Relaxed crystal structures

MnCl3 (R3), relaxed in r2SCAN+rVV10:
{"group": "R3", "cell": {"a": 6.107, "c": 16.935}, "sites": [["Mn", "3a", 0, 0, 0.6667], ["Mn", "3a", 0, 0, 0.3357], ["Cl", "9b", 0.364, 0.0297, 0.0787], ["Cl", "9b", 0.3697, 0.345, 0.9216]]}

Mn3Br8 (C2/m), relaxed in r2SCAN+rVV10:
{"group": "C2/m", "cell": {"a": 12.823, "b": 7.536, "c": 7.635, "beta": 126.58}, "sites": [["Mn", "2b", 0, 0.5, 0], ["Mn", "4e", 0.25, 0.25, 0], ["Br", "4i", 0.7534, 0, 0.2664], ["Br", "4i", 0.2511, 0, 0.2219], ["Br", "8j", 0.9866, 0.2518, 0.233]]}

MnPtO3 (R3c), relaxed in r2SCAN+rVV10:
{"group": "R3c", "cell": {"a": 5.298, "c": 13.484}, "sites": [["Mn", "6a", 0, 0, 0.29], ["Pt", "6a", 0, 0, 0.0052], ["O", "18b", 0.04, 0.359, 0.0761]]}

MnBr3 (R3), relaxed in r2SCAN+U+rVV10:
{"group": "R3", "cell": {"a": 6.486, "c": 18.069}, "sites": [["Mn", "3a", 0, 0, 0.6667], ["Mn", "3a", 0, 0, 0.3365], ["Br", "9b", 0.3548, 0.0207, 0.0815], ["Br", "9b", 0.3629, 0.3495, 0.9189]]}
